Relaxed structures: P-6m2 GaSe(0001) on Fm-3m Cs2TeCl6(111)

4 cells of GaSe(0001) on 1 of Cs2TeCl6(111), with [11-20] along [10-1]; the film is strained by −2.4% and −2.4% in the plane and +1.6% along its normal. The learned potential PET-MAD placed the film on the substrate, for up to three pairs of terminations. DFT then relaxed up to 6 Å on each side of the interface, with the rest of the substrate held and the rest of the film rigid, and the same atoms of each slab alone.

The interface (24 Cl, 8 Cs, 32 Ga, 32 Se and 4 Te atoms), relaxed in r2SCAN+rVV10:
100
Lattice="7.3418 0 0 -3.6709 6.3582 0 0 0 67.2" pbc="T T F"
Cl 1.823 1.06 6.878
Cl 5.518 1.053 6.881
Cl 3.67 4.254 6.871
Cs 0.005 4.24 6.951
Te 0.003 0.001 8.313
Cl 0.001 2.074 9.822
Cl -1.871 5.323 9.822
Cl 1.874 5.322 9.822
Cs 3.676 2.125 9.892
Cs 0 0 12.876
Cl 3.671 0.037 12.902
Cl 1.868 3.161 12.902
Cl 5.474 3.161 12.902
Te 3.671 2.119 14.375
Cl 1.868 1.078 15.847
Cl 5.474 1.078 15.847
Cl 3.671 4.202 15.847
Cs 0 4.239 15.873
Cs 3.671 2.119 18.87
Cl 0 2.157 18.897
Cl -1.803 5.28 18.897
Cl 1.803 5.28 18.897
Te 0 4.239 20.369
Cl -1.803 3.198 21.841
Cl 1.803 3.198 21.841
Cl 0 6.321 21.841
Cs 0 0 21.868
Cl 1.769 1.074 24.899
Cl 5.52 1.073 24.899
Cs -0.023 4.274 24.855
Cl 3.646 4.324 24.905
Te 7.314 0.043 26.411
Cs 3.64 2.168 27.729
Cl -0.029 2.157 27.833
Cl -1.871 5.351 27.841
Cl 1.816 5.351 27.841
Se -0.037 0.088 31.034
Se 3.634 0.09 31.065
Se -1.875 3.266 31.063
Se 1.799 3.266 31.063
Ga -0.038 2.192 32.248
Ga -1.887 5.394 32.248
Ga 1.812 5.394 32.248
Ga 3.633 2.208 32.269
Ga -0.038 2.208 34.678
Ga 3.633 2.209 34.689
Ga -1.874 5.388 34.678
Ga 1.799 5.388 34.678
Se -0.037 0.089 35.877
Se 3.633 0.089 35.877
Se -1.873 3.268 35.877
Se 1.798 3.268 35.877
Se -0.036 2.209 39.196
Se 3.635 2.209 39.196
Se -1.871 5.388 39.196
Se 1.8 5.388 39.196
Ga 1.8 1.149 40.392
Ga 5.471 1.149 40.392
Ga -0.035 4.329 40.392
Ga 3.635 4.329 40.392
Ga 1.8 1.151 42.824
Ga 5.47 1.151 42.824
Ga -0.036 4.33 42.824
Ga 3.635 4.33 42.824
Se -0.036 2.211 44.022
Se 3.635 2.211 44.022
Se -1.872 5.39 44.022
Se 1.799 5.39 44.022
Se -0.039 0.094 47.34
Se 3.632 0.094 47.34
Se -1.874 3.273 47.34
Se 1.797 3.273 47.34
Ga -0.039 2.213 48.538
Ga 3.632 2.213 48.538
Ga -1.874 5.392 48.538
Ga 1.797 5.392 48.538
Ga -0.038 2.209 50.968
Ga 3.633 2.209 50.968
Ga -1.873 5.388 50.968
Ga 1.798 5.388 50.968
Se -0.037 0.089 52.168
Se 3.633 0.089 52.168
Se -1.873 3.268 52.168
Se 1.798 3.268 52.168
Se -0.036 2.209 55.487
Se 3.635 2.209 55.487
Se -1.871 5.388 55.487
Se 1.8 5.388 55.487
Ga 1.801 1.149 56.686
Ga 5.472 1.149 56.686
Ga -0.035 4.328 56.686
Ga 3.636 4.328 56.686
Ga 1.797 1.151 59.123
Ga 5.468 1.151 59.123
Ga -0.039 4.33 59.123
Ga 3.632 4.33 59.123
Se -0.038 2.211 60.322
Se 3.633 2.211 60.322
Se -1.873 5.39 60.322
Se 1.798 5.39 60.322

The strained slab of P-6m2 GaSe(0001) alone (32 Ga and 32 Se atoms), relaxed in r2SCAN+rVV10:
64
Lattice="7.3418 0 0 -3.6709 6.3582 0 0 0 43.2" pbc="T T F"
Se -0.041 0.093 6.962
Se 3.631 0.102 6.968
Se -1.876 3.276 6.963
Se 1.795 3.277 6.961
Ga -0.042 2.214 8.159
Ga 3.628 2.22 8.166
Ga -1.876 5.395 8.162
Ga 1.792 5.393 8.162
Ga -0.037 2.215 10.594
Ga 3.636 2.213 10.596
Ga -1.873 5.391 10.596
Ga 1.799 5.391 10.595
Se -0.037 0.094 11.794
Se 3.634 0.094 11.794
Se -1.872 3.273 11.794
Se 1.798 3.273 11.794
Se -0.035 2.213 15.113
Se 3.636 2.213 15.113
Se -1.87 5.392 15.113
Se 1.8 5.392 15.113
Ga 1.8 1.154 16.309
Ga 5.471 1.154 16.309
Ga -0.035 4.333 16.309
Ga 3.636 4.333 16.309
Ga 1.8 1.155 18.741
Ga 5.471 1.155 18.741
Ga -0.035 4.334 18.741
Ga 3.635 4.334 18.741
Se -0.036 2.215 19.939
Se 3.635 2.215 19.939
Se -1.871 5.394 19.939
Se 1.8 5.394 19.939
Se -0.038 0.098 23.257
Se 3.633 0.098 23.257
Se -1.873 3.277 23.257
Se 1.797 3.277 23.257
Ga -0.038 2.217 24.455
Ga 3.633 2.217 24.455
Ga -1.874 5.396 24.455
Ga 1.797 5.396 24.455
Ga -0.037 2.213 26.884
Ga 3.634 2.213 26.884
Ga -1.873 5.392 26.884
Ga 1.798 5.392 26.884
Se -0.037 0.094 28.085
Se 3.634 0.094 28.085
Se -1.872 3.273 28.085
Se 1.798 3.273 28.085
Se -0.035 2.213 31.404
Se 3.636 2.213 31.404
Se -1.87 5.392 31.404
Se 1.8 5.392 31.404
Ga 1.801 1.153 32.603
Ga 5.472 1.153 32.603
Ga -0.034 4.333 32.603
Ga 3.637 4.333 32.603
Ga 1.797 1.155 35.04
Ga 5.468 1.155 35.04
Ga -0.038 4.334 35.04
Ga 3.633 4.334 35.04
Se -0.037 2.216 36.239
Se 3.634 2.216 36.239
Se -1.872 5.395 36.239
Se 1.798 5.395 36.239

The interface (24 Cl, 8 Cs, 32 Ga, 32 Se and 4 Te atoms), relaxed in r2SCAN+rVV10:
100
Lattice="7.3418 0 0 -3.6709 6.3582 0 0 0 67.2" pbc="T T F"
Cl 1.823 1.06 6.866
Cl 5.518 1.053 6.87
Cs 0.005 4.24 6.939
Cl 3.67 4.254 6.86
Te 0.003 0.001 8.302
Cl 0.001 2.074 9.811
Cl -1.871 5.323 9.811
Cl 1.874 5.322 9.81
Cs 3.676 2.125 9.88
Cs 0 0 12.864
Cl 3.671 0.037 12.891
Cl 1.868 3.161 12.891
Cl 5.474 3.161 12.891
Te 3.671 2.119 14.363
Cl 1.868 1.078 15.835
Cl 5.474 1.078 15.835
Cl 3.671 4.202 15.835
Cs 0 4.239 15.862
Cs 3.671 2.119 18.859
Cl 0 2.157 18.885
Cl -1.803 5.28 18.885
Cl 1.803 5.28 18.885
Te 0 4.239 20.358
Cl -1.803 3.198 21.83
Cl 1.803 3.198 21.83
Cl 0 6.321 21.83
Cs 0 0 21.856
Cl 1.756 1.066 24.903
Cl 5.508 1.067 24.89
Cs -0.039 4.274 24.853
Cl 3.634 4.316 24.904
Te 7.295 0.036 26.409
Cs 3.627 2.152 27.727
Cl -0.053 2.15 27.832
Cl -1.898 5.345 27.849
Cl 1.792 5.344 27.833
Se 7.206 0.099 31.048
Se 3.537 0.101 31.077
Se 1.702 3.276 31.073
Se 5.37 3.276 31.077
Ga -0.134 2.203 32.261
Ga 3.534 2.219 32.282
Ga -1.985 5.405 32.26
Ga 1.714 5.403 32.26
Ga -0.138 2.219 34.691
Ga 3.533 2.22 34.702
Ga -1.974 5.399 34.691
Ga 1.698 5.399 34.691
Se 3.533 0.1 35.89
Se 7.204 0.1 35.89
Se 1.698 3.279 35.89
Se 5.369 3.279 35.89
Se 1.695 1.162 39.207
Se 5.366 1.162 39.207
Se -0.14 4.341 39.207
Se 3.531 4.341 39.207
Ga 3.531 0.102 40.405
Ga 7.202 0.102 40.405
Ga 1.695 3.281 40.405
Ga 5.366 3.281 40.405
Ga 3.532 0.098 42.835
Ga 7.203 0.098 42.835
Ga 1.696 3.277 42.835
Ga 5.367 3.277 42.835
Se 1.697 1.158 44.035
Se 5.367 1.158 44.035
Se -0.139 4.337 44.035
Se 3.532 4.337 44.035
Se 3.534 0.098 47.354
Se 7.205 0.098 47.354
Se 1.698 3.278 47.354
Se 5.369 3.278 47.354
Ga -0.137 2.218 48.55
Ga 3.534 2.218 48.55
Ga -1.972 5.397 48.55
Ga 1.699 5.397 48.55
Ga -0.137 2.219 50.982
Ga 3.534 2.219 50.982
Ga -1.973 5.398 50.982
Ga 1.698 5.398 50.982
Se 3.533 0.1 52.18
Se 7.204 0.1 52.18
Se 1.698 3.279 52.18
Se 5.369 3.279 52.18
Se 1.695 1.162 55.498
Se 5.366 1.162 55.498
Se -0.14 4.341 55.498
Se 3.531 4.341 55.498
Ga 3.532 0.102 56.696
Ga 7.203 0.102 56.696
Ga 1.696 3.281 56.696
Ga 5.367 3.281 56.696
Ga 3.528 0.104 59.13
Ga 7.199 0.104 59.13
Ga 1.692 3.283 59.13
Ga 5.363 3.283 59.13
Se 1.693 1.165 60.329
Se 5.364 1.165 60.329
Se -0.142 4.344 60.329
Se 3.529 4.344 60.329

The strained slab of P-6m2 GaSe(0001) alone (32 Ga and 32 Se atoms), relaxed in r2SCAN+rVV10:
64
Lattice="7.3418 0 0 -3.6709 6.3582 0 0 0 43.2" pbc="T T F"
Se 3.525 0.106 6.963
Se 7.195 0.107 6.963
Se 1.689 3.285 6.963
Se 5.36 3.285 6.963
Ga -0.148 2.225 8.163
Ga 3.523 2.225 8.162
Ga -1.983 5.404 8.162
Ga 1.688 5.404 8.162
Ga -0.144 2.223 10.599
Ga 3.527 2.223 10.599
Ga -1.98 5.402 10.599
Ga 1.691 5.402 10.598
Se 3.526 0.104 11.798
Se 7.197 0.104 11.798
Se 1.691 3.283 11.798
Se 5.362 3.283 11.798
Se 1.688 1.166 15.116
Se 5.359 1.166 15.116
Se -0.147 4.346 15.116
Se 3.524 4.346 15.116
Ga 3.524 0.106 16.314
Ga 7.195 0.106 16.314
Ga 1.688 3.285 16.314
Ga 5.359 3.285 16.314
Ga 3.525 0.102 18.743
Ga 7.196 0.102 18.743
Ga 1.689 3.281 18.743
Ga 5.36 3.281 18.743
Se 1.689 1.162 19.943
Se 5.36 1.162 19.943
Se -0.146 4.341 19.943
Se 3.525 4.341 19.943
Se 3.527 0.102 23.262
Se 7.198 0.102 23.262
Se 1.691 3.282 23.262
Se 5.362 3.282 23.262
Ga -0.144 2.222 24.459
Ga 3.527 2.222 24.459
Ga -1.98 5.401 24.459
Ga 1.691 5.401 24.459
Ga -0.145 2.223 26.89
Ga 3.526 2.223 26.89
Ga -1.98 5.402 26.89
Ga 1.691 5.402 26.89
Se 3.526 0.104 28.089
Se 7.197 0.104 28.089
Se 1.691 3.283 28.089
Se 5.362 3.283 28.089
Se 1.688 1.166 31.407
Se 5.359 1.166 31.407
Se -0.147 4.346 31.407
Se 3.524 4.346 31.407
Ga 3.524 0.106 32.605
Ga 7.195 0.106 32.605
Ga 1.689 3.285 32.605
Ga 5.36 3.285 32.605
Ga 3.52 0.108 35.038
Ga 7.191 0.108 35.038
Ga 1.685 3.287 35.038
Ga 5.356 3.287 35.038
Se 1.686 1.169 36.237
Se 5.357 1.169 36.237
Se -0.149 4.348 36.237
Se 3.522 4.348 36.237
